Relaxed surfaces of PbBe3O4 (Ama2)

Miller indices refer to the conventional cell with roughly a = 8.9 Å, b = 8.0 Å, c = 4.6 Å. A slab's termination, or an adsorbate's site, needn't be the most stable one. Unless it was free, the lattice is the bulk crystal's, which may come from another functional.

A (100) slab (12 Be, 16 O and 4 Pb atoms), relaxed in r2SCAN with the first 16 atoms held:
32
Lattice="4.5961 0 0 -2.2888 3.9856 0 0 0 30.8695" pbc="T T F"
O 2.263 1.398 11.729
Pb 0.039 2.652 11.729
Be 2.291 1.324 13.356
O 0.76 3.958 13.926
O 0.759 1.311 13.989
Be 2.296 3.967 13.989
O 3.054 2.63 14.051
Be 0.008 2.646 14.621
Pb 2.28 1.355 16.248
O 0.085 2.659 16.248
Be 0.008 2.646 17.875
O 3.054 2.63 18.445
O 0.759 1.311 18.508
Be 2.296 3.967 18.508
O 0.76 3.958 18.57
Be 2.291 1.324 19.14
Pb 2.201 1.539 7.172
O 0.295 2.751 7.278
Be 0.073 2.618 8.83
O 3.065 2.532 9.294
O 0.818 1.216 9.405
Be 2.324 3.892 9.443
O 0.806 3.871 9.672
Be 2.318 1.255 10.102
Pb 0.037 2.653 20.709
O 2.263 1.387 20.783
Be 2.277 1.349 22.543
O 0.746 3.976 23.045
Be 4.571 0.011 23.138
O 0.727 1.351 23.067
O 3.056 2.672 23.098
Be -0.024 2.67 23.337

A (100) slab (24 Be, 32 O and 8 Pb atoms), relaxed in r2SCAN:
64
Lattice="4.5961 0 0 -0.0184 7.9713 0 0 0 32.4965" pbc="T T F"
Pb 0.055 2.371 7.085
O 2.651 1.606 7.311
Be 2.328 1.361 8.821
O 0.651 1.381 9.171
Be 4.494 5.354 9.188
O 0.656 3.994 9.284
Be 4.503 0.017 9.376
Be 2.214 4.011 9.404
O 2.976 5.337 9.352
O 0.657 6.66 9.514
O 2.985 0.059 9.576
O 2.944 2.693 9.709
Be 4.542 2.68 10.047
Be 2.232 6.649 9.999
Pb 2.34 1.353 11.661
O 0.146 2.574 11.678
O 2.264 6.499 11.729
Pb 0.021 5.373 11.878
Be 0.026 2.633 13.318
Be 2.283 6.639 13.35
O 3.065 2.65 13.895
O 0.731 6.633 13.939
Be 4.586 0.004 13.998
O 0.754 3.993 13.967
Be 2.298 3.978 13.973
O 3.035 7.956 13.987
O 0.748 1.337 14.072
O 3.05 5.318 14.075
Be 2.315 1.328 14.59
Be 0.003 5.317 14.663
O 2.386 1.394 16.228
Pb 0.031 2.621 16.224
O 0.078 5.38 16.269
Pb 2.32 6.607 16.273
Be 2.31 1.332 17.834
Be 0.008 5.313 17.906
O 0.761 1.332 18.422
O 3.037 5.323 18.424
O 3.061 0.007 18.529
O 0.746 3.971 18.51
Be 2.278 3.99 18.498
Be -0.009 7.964 18.523
O 3.038 2.647 18.557
O 0.758 6.636 18.602
Be -0.005 2.653 19.147
Be 2.315 6.618 19.179
Pb 2.329 1.387 20.618
O 4.571 2.513 20.768
Pb 0.033 5.339 20.836
O 2.435 6.56 20.819
Be 2.234 6.666 22.449
Be 4.539 2.663 22.497
O 0.637 6.678 22.788
O 0.677 4.045 22.92
O 2.964 2.675 22.983
Be 4.521 0.026 23.093
O 0.687 1.352 23.144
Be 2.196 4.002 23.12
O 2.964 0.009 23.213
Be 2.206 1.369 23.309
O 2.94 5.367 23.326
Be 0.021 5.347 23.675
O 0.343 5.592 25.185
Pb 2.344 6.357 25.412

A (100) slab (36 Be, 48 O and 12 Pb atoms), relaxed in r2SCAN with the first 48 atoms held:
96
Lattice="7.9553 0 0 -3.9777 6.908 0 0 0 30.8695" pbc="T T F"
O -1.258 2.261 11.729
Pb 1.294 2.291 11.729
O 2.719 4.564 11.729
Pb 5.272 4.593 11.729
O -1.258 6.867 11.729
Pb 1.294 6.896 11.729
Be 2.658 0.009 13.356
Be -1.319 2.311 13.356
Be 2.658 4.614 13.356
O 1.326 0.799 13.926
O 5.303 3.102 13.926
O 1.326 5.404 13.926
Be 0 0.022 13.989
O 3.978 0.788 13.989
Be 3.978 2.324 13.989
O 0 3.09 13.989
Be 0 4.627 13.989
O 3.978 5.393 13.989
O 6.63 0.799 14.051
O 2.652 3.102 14.051
O -1.326 5.404 14.051
Be 5.297 0.009 14.621
Be 1.319 2.311 14.621
Be 5.297 4.614 14.621
Pb -1.294 2.291 16.248
O 1.258 2.261 16.248
Pb 2.683 4.593 16.248
O 5.236 4.564 16.248
Pb -1.294 6.896 16.248
O 1.258 6.867 16.248
Be 5.297 0.009 17.875
Be 1.319 2.311 17.875
Be 5.297 4.614 17.875
O 6.63 0.799 18.445
O 2.652 3.102 18.445
O -1.326 5.404 18.445
Be 0 0.022 18.508
O 3.978 0.788 18.508
Be 3.978 2.324 18.508
O 0 3.09 18.508
Be 0 4.627 18.508
O 3.978 5.393 18.508
O 1.326 0.799 18.57
O 5.303 3.102 18.57
O 1.326 5.404 18.57
Be 2.658 0.009 19.14
Be -1.319 2.311 19.14
Be 2.658 4.614 19.14
Pb 2.754 4.735 7.088
Pb -1.588 6.799 7.112
Pb 6.756 1.919 7.194
O 1.02 1.67 7.335
O 4.954 5.056 7.281
O 1.825 6.754 7.28
Be 1.376 6.887 8.842
Be 1.268 2.233 8.854
Be 5.217 4.709 8.854
O 2.622 3.132 9.237
O 3.964 0.794 9.314
Be 3.96 2.342 9.316
O -1.346 5.455 9.328
O -0.026 3.108 9.411
O 5.28 3.141 9.43
Be -0.026 4.645 9.407
O 6.628 0.857 9.458
Be -0.014 0.051 9.582
O 1.298 5.412 9.557
O 3.945 5.431 9.612
O 1.309 0.819 9.718
Be 2.676 0.028 10.088
Be -1.344 2.368 10.084
Be 2.629 4.611 10.095
Pb 1.299 2.294 20.709
Pb 5.278 4.597 20.709
Pb 1.3 6.897 20.709
O -1.263 2.27 20.784
O 2.712 4.573 20.784
O -1.264 6.873 20.784
Be -1.293 2.296 22.545
Be 2.684 4.599 22.545
Be -1.293 6.902 22.544
O 1.349 0.789 23.047
O 5.326 3.092 23.048
O 1.348 5.395 23.048
Be 0.029 0.003 23.14
O 4.028 0.768 23.066
O 6.651 0.76 23.099
Be 4.007 2.305 23.14
O 0.05 3.071 23.066
O 2.673 3.063 23.099
Be 0.029 4.608 23.14
O -1.305 5.365 23.1
O 4.028 5.374 23.066
Be 5.338 0.003 23.337
Be 1.36 2.305 23.337
Be -2.618 4.608 23.338
